Relaxed structures from a DFT study of a free-standing (001) film of 6 cation layers cut from polar orthorhombic (Pca21) ZrO2; polar axis c, with 2 HCl taken up on each face per 27 Å² cell, faces named by its polarization as cut

They can include metastable forms, forms that only their symmetry keeps from distorting, and reference structures, such as a clean host or a free molecule. Many lattices were held, and may come from another functional. Learned potentials proposed many of the starting structures, and made any amorphous part.

A film (4 Cl, 4 H, 24 O and 12 Zr atoms), relaxed in r2SCAN+rVV10:
44
Lattice="5.0622 0 0 0 5.2732 0 0 0 31.2" pbc="T T F"
Cl 1.64 0.863 6.98
Cl 3.508 3.5 6.981
H 4.122 0.849 7.609
H 1.025 3.483 7.609
O 4.311 1.004 8.546
O 0.837 3.639 8.546
Zr 1.154 0.423 9.306
Zr 3.996 3.06 9.308
O 2.522 1.75 10.291
O 2.629 4.389 10.28
O 0.051 1.838 10.686
O 0.034 4.48 10.681
Zr 3.67 0.488 11.646
Zr 1.472 3.126 11.665
O 2.436 4.624 12.829
O 2.689 1.962 12.861
O 0.221 3.367 13.246
O 4.904 0.736 13.288
Zr 3.985 2.32 14.432
Zr 1.192 5.022 14.429
O 2.537 3.497 15.446
O 2.554 0.899 15.635
O 0.003 3.844 15.64
O 0.027 1.151 15.824
Zr 1.303 2.479 16.834
Zr 3.748 4.878 16.859
O 1.984 4.269 17.832
O 4.518 3.028 17.862
O 2.049 1.596 18.506
O 4.551 0.392 18.558
Zr 3.861 2.175 19.549
Zr 1.315 5.123 19.561
O 2.58 3.607 20.51
O 0.056 3.689 20.53
O 0.056 1.043 20.931
O 2.578 0.98 20.925
Zr 1.293 2.486 21.897
Zr 3.82 4.808 21.888
O 4.297 2.844 22.645
O 1.773 4.449 22.646
H 4.135 2.665 23.583
H 1.616 4.631 23.584
Cl 4.242 0.02 24.209
Cl 1.707 2.007 24.22

A film (4 Cl, 4 H, 24 O and 12 Zr atoms), relaxed in r2SCAN+rVV10:
44
Lattice="5.0622 0 0 0 5.2732 0 0 0 31.1" pbc="T T F"
Cl 0.777 0.294 7.001
Cl 3.309 2.286 7.003
H 0.873 2.941 7.639
H 3.403 4.912 7.636
O 0.714 3.126 8.576
O 3.244 4.731 8.574
Zr 3.718 2.772 9.326
Zr 1.187 5.089 9.325
O 2.426 1.269 10.277
O 4.957 1.317 10.277
O 2.426 3.9 10.704
O 4.957 3.96 10.704
Zr 3.693 0.143 11.656
Zr 1.162 2.447 11.657
O 0.508 0.656 12.637
O 3.039 1.933 12.637
O 0.517 3.294 13.397
O 3.047 4.569 13.396
Zr 3.71 2.781 14.371
Zr 1.179 5.086 14.372
O 2.45 1.213 15.348
O 4.98 1.38 15.348
O 2.45 3.849 15.752
O 4.98 4.017 15.752
Zr 3.71 0.145 16.729
Zr 1.179 2.45 16.728
O 0.518 0.657 17.703
O 3.048 1.933 17.704
O 0.508 3.292 18.463
O 3.04 4.569 18.463
Zr 3.693 2.779 19.443
Zr 1.162 5.083 19.443
O 2.427 1.263 20.396
O 4.958 1.323 20.396
O 2.427 3.905 20.823
O 4.958 3.954 20.823
Zr 3.719 0.135 21.774
Zr 1.188 2.452 21.775
O 0.714 0.489 22.524
O 3.244 2.095 22.526
H 0.874 0.304 23.461
H 3.403 2.276 23.464
Cl 0.778 2.931 24.099
Cl 3.309 4.922 24.096

A film (4 Cl, 4 H, 24 O and 12 Zr atoms), relaxed in r2SCAN+rVV10:
44
Lattice="5.0622 0 0 0 5.2732 0 0 0 31.3" pbc="T T F"
Cl 4.282 3.023 6.996
Cl 1.749 5.015 6.999
H 4.186 0.399 7.634
H 1.658 2.369 7.631
O 4.345 0.582 8.572
O 1.816 2.189 8.569
Zr 1.342 0.229 9.322
Zr 3.872 2.546 9.321
O 0.103 4.048 10.274
O 2.633 3.999 10.273
O 0.103 1.419 10.698
O 2.634 1.358 10.7
Zr 1.368 2.873 11.654
Zr 3.9 5.179 11.653
O 4.558 3.389 12.638
O 2.028 4.661 12.635
O 4.545 0.754 13.387
O 2.017 2.028 13.393
Zr 1.351 0.235 14.365
Zr 3.877 2.545 14.369
O 0.083 4.119 15.342
O 2.607 3.935 15.37
O 0.081 1.478 15.731
O 2.607 1.286 15.752
Zr 1.346 2.848 16.742
Zr 3.896 5.172 16.722
O 4.577 3.411 17.699
O 2.118 4.617 17.79
O 4.628 0.834 18.408
O 2.04 2.045 18.451
Zr 1.283 0.17 19.411
Zr 3.876 2.525 19.45
O 5.04 4.092 20.254
O 2.676 1.057 20.622
O 2.638 3.722 20.823
O 0.145 1.467 20.938
Zr 3.923 5.08 21.792
Zr 1.556 2.461 22.097
O 0.657 4.33 22.634
O 3.205 1.494 22.87
H 0.798 4.552 23.569
H 3.468 1.645 23.79
Cl 3.147 4.115 23.983
Cl 0.675 1.711 24.304

A film (4 Cl, 4 H, 24 O and 12 Zr atoms), relaxed in r2SCAN+rVV10:
44
Lattice="5.0622 0 0 0 5.2732 0 0 0 31.5" pbc="T T F"
Cl 4.824 1.19 6.988
Cl 2.312 3.504 7.374
H 4.625 4.186 7.582
H 2.041 1.051 7.732
O 4.792 3.88 8.486
O 2.313 0.921 8.657
Zr 4.003 2.08 9.172
Zr 1.476 4.481 9.564
O 4.994 0.634 10.357
O 2.687 3.006 10.539
O 0.196 3.209 10.669
O 2.402 0.236 11.119
Zr 1.116 1.736 11.862
Zr 3.967 4.387 11.889
O 0.205 0.189 12.982
O 4.793 2.776 13.045
O 2.714 4.177 13.523
O 2.272 1.576 13.559
Zr 3.595 2.622 14.692
Zr 1.435 5.26 14.68
O 5.026 1.358 15.627
O 5.061 4.005 15.618
O 2.529 1.214 16.092
O 2.491 3.864 16.09
Zr 1.054 2.591 17.021
Zr 3.974 5.229 17.024
O 0.394 0.851 18.097
O 4.632 3.485 18.089
O 2.102 2.622 18.793
O 2.928 5.26 18.798
Zr 1.432 0.893 19.866
Zr 3.596 3.529 19.865
O 5.025 2.218 20.788
O 0.004 4.853 20.788
O 2.583 2.158 21.251
O 2.446 4.794 21.252
Zr 3.937 0.815 22.187
Zr 1.09 3.452 22.187
O 0.771 1.395 22.942
O 4.258 4.032 22.943
H 0.973 1.232 23.875
H 4.056 3.869 23.877
Cl 3.445 1.254 24.511
Cl 1.582 3.89 24.512
